Relaxed point defects in Sb2S3 (P-3m1)

Each is one defect in a periodic cell, named by the atoms that it adds and removes. Nearby atoms may have rearranged, and its site needn't be the most stable one. Unless it was free, the lattice is the bulk crystal's, which may come from another functional.

One S vacancy (S29Sb20, charge +2), loosely relaxed in r2SCAN+rVV10:
49
Lattice="9.7221 -3.3678 0 5.8332 3.3678 -9.4229 3.8888 6.7357 9.4229" pbc="T T T"
Sb 7.883 2.298 -7.406
Sb 11.712 2.294 -7.422
S 9.771 1.565 -5.96
S 7.613 4.37 -6.012
S 13.695 1.343 -5.942
S 3.659 2.197 -3.462
S 9.944 5.329 -3.508
S 9.685 -1.176 -3.257
S 7.929 1.992 -3.317
S 11.59 2.052 -3.31
S 13.575 5.8 -3.289
Sb 8.003 4.349 -2.361
Sb 13.508 0.949 -2.2
Sb 15.511 4.692 -2.037
Sb 1.943 1.119 -1.938
Sb 9.757 1.025 -1.825
Sb 11.63 4.515 -1.806
Sb 9.761 7.908 -1.693
Sb 5.911 1.016 -1.648
S 9.393 3.619 -0.462
S 12.158 0.125 -0.269
S 15.514 6.402 -0.235
S 11.522 6.686 -0.244
S 9.693 9.919 -0.164
S 7.648 0.112 -0.065
S 3.977 0.078 0.112
S 7.822 6.807 0.213
S 5.959 3.299 0.3
S 13.547 3.457 0.305
Sb 4.014 2.289 1.605
Sb 17.527 5.528 1.729
Sb 7.805 2.315 1.817
Sb 13.555 5.407 1.847
Sb 9.59 5.65 1.805
Sb 5.748 5.679 1.899
Sb 11.622 2.205 2.13
Sb 9.738 -1.072 2.212
S 6.003 1.177 3.178
S 15.531 4.539 3.243
S 9.679 7.775 3.22
S 7.76 4.528 3.284
S 3.844 4.583 3.312
S 11.779 4.363 3.392
S 9.921 0.899 3.685
S 11.482 2.472 6.097
S 5.815 5.607 6.156
S 9.687 5.694 6.235
Sb 11.644 4.468 7.629
Sb 7.745 4.565 7.571

One S vacancy (S29Sb20, charge -2), loosely relaxed in r2SCAN+rVV10:
49
Lattice="9.7221 -3.3678 0 5.8332 3.3678 -9.4229 3.8888 6.7357 9.4229" pbc="T T T"
Sb 11.506 2.291 -7.632
Sb 7.428 2.487 -7.579
S 9.811 1.081 -6.189
S 13.717 1.032 -6.017
S 7.728 4.367 -6.008
S 9.708 -1.139 -3.298
S 15.604 2.223 -3.251
S 9.687 5.317 -3.316
S 7.821 2.14 -3.182
S 11.67 2.106 -3.23
S 4.008 2.207 -3.201
S 13.508 5.581 -3.237
Sb 9.719 8.355 -2.003
Sb 1.587 0.832 -1.891
Sb 7.835 4.484 -1.885
Sb 11.618 4.499 -1.864
Sb 13.583 0.972 -1.841
Sb 5.819 1.099 -1.762
Sb 9.739 1.128 -1.735
Sb 15.49 4.319 -1.724
S 13.737 3.39 -0.111
S 11.717 6.719 -0.144
S 15.435 6.749 -0.141
S 9.719 3.349 0.034
S 7.692 6.701 -0.036
S 3.897 -0.057 0.114
S 7.849 0.109 0.112
S 11.748 0.05 0.092
S 5.773 3.306 0.105
Sb 3.964 2.369 1.737
Sb 5.944 5.736 1.734
Sb 7.86 2.111 1.777
Sb 9.719 5.592 1.839
Sb 13.567 5.736 1.769
Sb 9.765 -1.566 1.918
Sb 11.659 2.147 1.854
Sb 17.619 5.744 1.956
S 15.618 4.575 3.139
S 5.883 1.047 3.226
S 3.867 4.451 3.249
S 7.869 4.686 3.221
S 11.639 4.661 3.234
S 9.804 1.266 3.258
S 9.628 7.933 3.341
S 5.73 5.72 5.924
S 11.719 2.498 5.999
S 9.851 5.621 6.214
Sb 11.7 4.484 7.475
Sb 7.789 4.324 7.747

One Sb vacancy (S30Sb19, charge -3), loosely relaxed in r2SCAN+rVV10:
49
Lattice="9.7221 -3.3678 0 5.8332 3.3678 -9.4229 3.8888 6.7357 9.4229" pbc="T T T"
Sb 11.784 2.193 -7.577
Sb 7.822 2.345 -7.543
S 9.731 1.084 -6.217
S 13.573 1.077 -6.245
S 7.998 4.392 -6.13
S 15.66 2.313 -3.288
S 13.596 5.606 -3.269
S 9.676 -1.099 -3.224
S 7.75 2.153 -3.241
S 11.558 2.232 -3.249
S 3.729 2.25 -3.224
S 9.762 5.587 -3.236
Sb 1.978 1.132 -1.773
Sb 9.711 1.111 -1.829
Sb 15.541 4.438 -1.849
Sb 7.751 4.533 -1.841
Sb 11.62 4.501 -1.833
Sb 13.515 1.032 -1.739
Sb 5.91 1.088 -1.719
Sb 9.721 7.936 -1.727
S 7.724 0.024 -0.076
S 11.721 0.037 -0.059
S 5.811 3.38 -0.139
S 7.749 6.678 -0.074
S 3.853 -0.008 -0.036
S 9.752 3.419 0.037
S 13.652 3.363 -0.04
S 11.632 6.704 -0.02
S 19.382 6.701 -0.024
S 15.561 6.758 0.005
Sb 11.568 2.203 1.833
Sb 5.782 5.612 1.776
Sb 13.59 5.597 1.77
Sb 9.726 5.673 1.784
Sb 17.544 5.74 1.829
Sb 3.869 2.175 1.918
Sb 7.844 2.228 1.882
S 9.715 1.282 3.209
S 15.479 4.425 3.195
S 7.774 4.538 3.21
S 11.652 4.554 3.207
S 5.949 1.104 3.29
S 3.87 4.438 3.266
S 9.733 7.965 3.27
S 11.704 2.265 6.202
S 5.835 5.637 6.199
S 9.691 5.554 6.192
Sb 7.798 4.49 7.594
Sb 11.682 4.472 7.66

One interstitial S atom (S31Sb20, charge -2), loosely relaxed in r2SCAN+rVV10:
51
Lattice="9.7221 -3.3678 0 5.8332 3.3678 -9.4229 3.8888 6.7357 9.4229" pbc="T T T"
Sb 11.296 2.419 -7.719
Sb 7.435 2.1 -7.299
S 13.044 1.625 -6.222
S 9.571 1.585 -6.091
S 8.271 4.859 -6.064
S 5.765 3.429 -5.545
S 10.04 5.26 -3.316
S 13.832 5.443 -3.29
S 11.865 2.268 -3.218
S 7.533 2.333 -3.097
S 3.912 2.606 -3.109
S 15.44 2.279 -2.963
Sb 1.694 1.104 -2.003
Sb 9.769 7.655 -1.984
Sb 9.553 0.943 -1.894
Sb 11.855 4.412 -1.931
Sb 15.708 4.504 -1.85
Sb 5.614 1.224 -1.735
Sb 13.521 1.201 -1.643
Sb 7.883 4.397 -1.632
S 7.744 -0.297 -0.434
S 11.326 -0.33 -0.353
S 3.304 0.002 -0.353
S 9.717 3.041 -0.21
S 6.159 3.636 0.131
S 11.888 6.755 0.339
S 7.932 6.855 0.284
S 13.924 3.629 0.397
S 15.418 6.917 0.43
Sb 9.868 5.344 1.716
Sb 11.815 2.054 1.825
Sb 7.81 2.2 1.762
Sb 6.165 5.965 1.84
Sb 13.621 5.701 1.913
Sb 4.13 2.497 1.96
Sb 10.006 -1.355 2.197
Sb 17.507 6.086 2.24
S 9.886 0.935 3.236
S 11.645 4.047 3.187
S 8.096 4.192 3.21
S 3.963 4.62 3.272
S 5.896 1.543 3.37
S 10.044 7.132 3.394
S 15.96 4.672 3.51
S 13.09 5.6 5.812
S 11.813 1.524 5.925
S 5.773 5.198 6.002
S 9.211 6.048 6.105
Sb 11.559 4.492 7.329
Sb 7.664 4.655 7.58
S 13.378 3.346 8.734

One interstitial Sb atom (S30Sb21, charge +5), relaxed in r2SCAN+rVV10:
51
Lattice="9.7221 -3.3678 0 5.8332 3.3678 -9.4229 3.8888 6.7357 9.4229" pbc="T T T"
Sb 7.781 2.217 -7.697
Sb 11.509 2.32 -7.649
S 9.661 1.244 -6.252
S 7.671 4.486 -6.23
S 13.667 1.099 -6.149
Sb 5.825 3.366 -4.723
S 7.737 2.354 -3.298
S 9.522 5.581 -3.282
S 13.595 5.593 -3.251
S 9.823 -1.086 -3.222
S 11.764 2.144 -3.179
S 15.517 2.171 -3.244
S 3.983 2.29 -3.234
Sb 9.634 7.827 -1.953
Sb 1.805 0.999 -1.831
Sb 13.607 1.112 -1.756
Sb 7.823 4.517 -1.784
Sb 11.756 4.463 -1.776
Sb 5.869 1.042 -1.702
Sb 9.862 1.032 -1.746
Sb 15.539 4.586 -1.723
S 11.521 0.026 -0.106
S 13.575 3.489 -0.07
S 15.562 6.674 -0.116
S 7.797 0.027 -0.038
S 7.774 6.754 0.033
S 4.041 -0.032 0.051
S 9.71 3.396 0.123
S 11.716 6.643 0.066
S 5.816 3.297 0.202
Sb 9.681 -1.054 1.74
Sb 9.769 5.488 1.738
Sb 13.554 5.607 1.739
Sb 17.466 5.557 1.705
Sb 7.824 2.253 1.823
Sb 4.01 2.367 1.826
Sb 5.943 5.622 1.927
Sb 11.727 2.217 1.958
S 5.685 1.076 3.205
S 11.701 4.47 3.248
S 15.773 4.53 3.233
S 9.793 7.91 3.229
S 9.81 1.062 3.267
S 3.992 4.462 3.339
S 7.818 4.479 3.254
S 5.725 5.605 6.086
S 11.639 2.263 6.15
S 9.65 5.667 6.155
Sb 7.723 4.487 7.47
Sb 11.628 4.482 7.553
S 13.659 3.433 9.208

One interstitial Sb atom (S30Sb21, charge +3), relaxed in r2SCAN+rVV10:
51
Lattice="9.7221 -3.3678 0 5.8332 3.3678 -9.4229 3.8888 6.7357 9.4229" pbc="T T T"
Sb 7.785 2.223 -7.721
Sb 11.523 2.312 -7.67
S 13.625 1.087 -6.209
S 9.667 1.181 -6.238
S 7.746 4.496 -6.24
Sb 5.836 3.363 -4.722
S 9.771 -1.17 -3.265
S 3.935 2.239 -3.199
S 11.734 2.185 -3.202
S 15.538 2.216 -3.226
S 7.758 2.288 -3.231
S 9.665 5.558 -3.247
S 13.621 5.643 -3.246
Sb 9.673 7.826 -1.887
Sb 1.798 1.006 -1.843
Sb 9.877 1.05 -1.762
Sb 11.711 4.486 -1.812
Sb 15.545 4.601 -1.753
Sb 5.861 1.075 -1.725
Sb 13.611 1.142 -1.717
Sb 7.839 4.511 -1.742
S 11.573 -0.003 -0.087
S 15.526 6.731 -0.058
S 7.785 -0.002 -0.01
S 9.758 3.364 0.044
S 13.604 3.4 -0.002
S 7.782 6.736 -0.004
S 11.683 6.7 -0.01
S 3.983 -0.002 0.067
S 5.833 3.34 0.101
Sb 9.696 -1.086 1.718
Sb 9.741 5.495 1.74
Sb 17.448 5.587 1.727
Sb 7.814 2.228 1.849
Sb 4.043 2.352 1.832
Sb 13.575 5.61 1.792
Sb 11.709 2.238 1.884
Sb 5.889 5.635 1.87
S 9.757 1.076 3.24
S 7.834 4.479 3.243
S 11.664 4.455 3.233
S 15.625 4.536 3.228
S 9.748 7.876 3.208
S 5.792 1.164 3.253
S 3.972 4.506 3.296
S 5.757 5.589 6.113
S 11.619 2.25 6.164
S 9.694 5.655 6.166
Sb 7.744 4.497 7.526
Sb 11.637 4.504 7.554
S 13.622 3.389 9.301

One interstitial Sb atom (S30Sb21, charge +4, atomic moments summing to 0.7 μB), loosely relaxed in r2SCAN+rVV10:
51
Lattice="9.7221 -3.3678 0 5.8332 3.3678 -9.4229 3.8888 6.7357 9.4229" pbc="T T T"
Sb 7.786 2.215 -7.725
Sb 11.515 2.314 -7.68
S 7.712 4.507 -6.26
S 13.653 1.118 -6.209
S 9.669 1.218 -6.235
Sb 5.839 3.377 -4.717
S 9.618 5.565 -3.266
S 9.77 -1.143 -3.245
S 11.773 2.175 -3.199
S 15.528 2.208 -3.213
S 3.946 2.256 -3.186
S 7.785 2.328 -3.229
S 13.614 5.62 -3.235
Sb 9.656 7.823 -1.92
Sb 1.792 1.009 -1.837
Sb 11.729 4.479 -1.785
Sb 5.857 1.059 -1.707
Sb 9.878 1.056 -1.745
Sb 13.606 1.136 -1.724
Sb 7.845 4.515 -1.744
Sb 15.548 4.605 -1.726
S 11.564 -0.008 -0.09
S 15.527 6.716 -0.065
S 7.798 0.013 -0.027
S 13.582 3.435 -0.021
S 11.698 6.677 0.02
S 7.781 6.753 0.016
S 4.009 0.001 0.052
S 5.857 3.318 0.119
S 9.731 3.36 0.061
Sb 9.696 -1.072 1.703
Sb 9.749 5.484 1.742
Sb 17.444 5.571 1.712
Sb 7.814 2.225 1.825
Sb 4.022 2.358 1.806
Sb 13.581 5.606 1.778
Sb 11.714 2.214 1.906
Sb 5.912 5.632 1.896
S 9.772 1.043 3.249
S 5.736 1.12 3.22
S 7.822 4.47 3.248
S 11.671 4.45 3.236
S 15.67 4.533 3.246
S 9.768 7.889 3.201
S 3.973 4.492 3.302
S 5.742 5.581 6.103
S 11.622 2.25 6.156
S 9.671 5.665 6.155
Sb 7.737 4.499 7.515
Sb 11.626 4.503 7.554
S 13.613 3.396 9.288

S in place of one Sb atom (S31Sb19, charge +1), loosely relaxed in r2SCAN+rVV10:
50
Lattice="9.7221 -3.3678 0 5.8332 3.3678 -9.4229 3.8888 6.7357 9.4229" pbc="T T T"
Sb 7.754 2.196 -7.667
Sb 11.571 2.274 -7.707
S 9.667 1.213 -6.227
S 14.115 1.184 -6.07
S 7.642 4.647 -5.994
S 3.673 2.4 -3.377
S 9.737 5.341 -3.359
S 9.702 -1.173 -3.335
S 15.661 2.273 -3.276
S 13.543 5.626 -3.313
S 7.771 2.263 -3.242
S 11.743 2.255 -3.223
Sb 1.897 1.192 -2.069
Sb 7.838 4.474 -1.948
Sb 11.643 4.475 -1.932
Sb 15.55 4.464 -1.889
Sb 5.908 1.069 -1.751
Sb 9.702 1.127 -1.753
Sb 13.54 1.07 -1.824
Sb 9.722 7.982 -1.676
S 7.71 0.089 -0.126
S 15.518 6.806 -0.118
S 9.639 9.991 -0.08
S 11.67 0.145 -0.033
S 9.731 3.247 -0.048
S 7.761 6.911 0.011
S 11.659 6.9 0.009
S 4.039 -0.102 0.084
S 5.897 3.268 0.189
S 13.546 3.316 0.174
Sb 11.675 2.168 1.614
Sb 17.53 5.616 1.636
Sb 7.704 2.22 1.746
Sb 3.905 2.327 1.825
Sb 9.717 5.577 1.895
Sb 13.559 5.574 1.878
Sb 5.827 5.664 1.901
S 9.852 -1.196 2.517
S 9.696 7.837 3.144
S 5.756 1.15 3.173
S 3.955 4.475 3.224
S 9.81 0.685 3.33
S 7.845 4.506 3.28
S 15.478 4.476 3.253
S 11.657 4.644 3.276
S 5.759 5.739 6.141
S 11.546 2.263 6.162
S 9.746 5.646 6.172
Sb 11.606 4.452 7.548
Sb 7.789 4.469 7.594

Sb in place of one S atom (S29Sb21, charge -1), loosely relaxed in r2SCAN+rVV10:
50
Lattice="9.7221 -3.3678 0 5.8332 3.3678 -9.4229 3.8888 6.7357 9.4229" pbc="T T T"
Sb 11.681 2.142 -7.602
Sb 7.759 2.255 -7.468
S 13.457 1.017 -6.181
S 9.656 1.095 -6.125
S 7.731 4.356 -6.132
Sb 15.497 2.266 -3.724
S 13.644 5.735 -3.358
S 9.586 -1.149 -3.256
S 11.601 2.008 -3.28
S 7.849 2.187 -3.299
S 3.938 2.145 -3.233
S 9.678 5.48 -3.208
Sb 13.559 1.071 -1.951
Sb 15.509 4.585 -2.011
Sb 9.7 1.037 -1.891
Sb 7.759 4.453 -1.944
Sb 5.849 1.075 -1.778
Sb 2.038 1.016 -1.743
Sb 11.653 4.497 -1.681
Sb 9.652 7.793 -1.707
S 11.645 6.677 -0.195
S 3.863 0.07 -0.084
S 7.885 6.744 -0.13
S 9.685 10.024 -0.058
S 9.924 3.403 0.008
S 13.625 3.369 0.03
S 7.747 -0.062 0.11
S 11.642 -0.062 0.16
S 5.778 3.345 0.222
S 15.556 6.851 0.229
Sb 9.834 -1.032 1.697
Sb 11.675 2.33 1.719
Sb 5.789 5.653 1.806
Sb 9.688 5.678 1.809
Sb 17.42 5.655 1.834
Sb 4.061 2.318 1.902
Sb 7.769 2.276 1.867
Sb 13.561 5.597 1.89
S 9.828 1.066 3.214
S 7.858 4.566 3.227
S 11.628 4.484 3.256
S 15.447 4.547 3.294
S 4.072 4.564 3.265
S 9.736 7.882 3.295
S 5.996 1.359 3.356
S 11.616 2.309 6.13
S 5.993 5.659 6.179
S 9.729 5.723 6.172
Sb 7.799 4.501 7.515
Sb 11.701 4.475 7.621
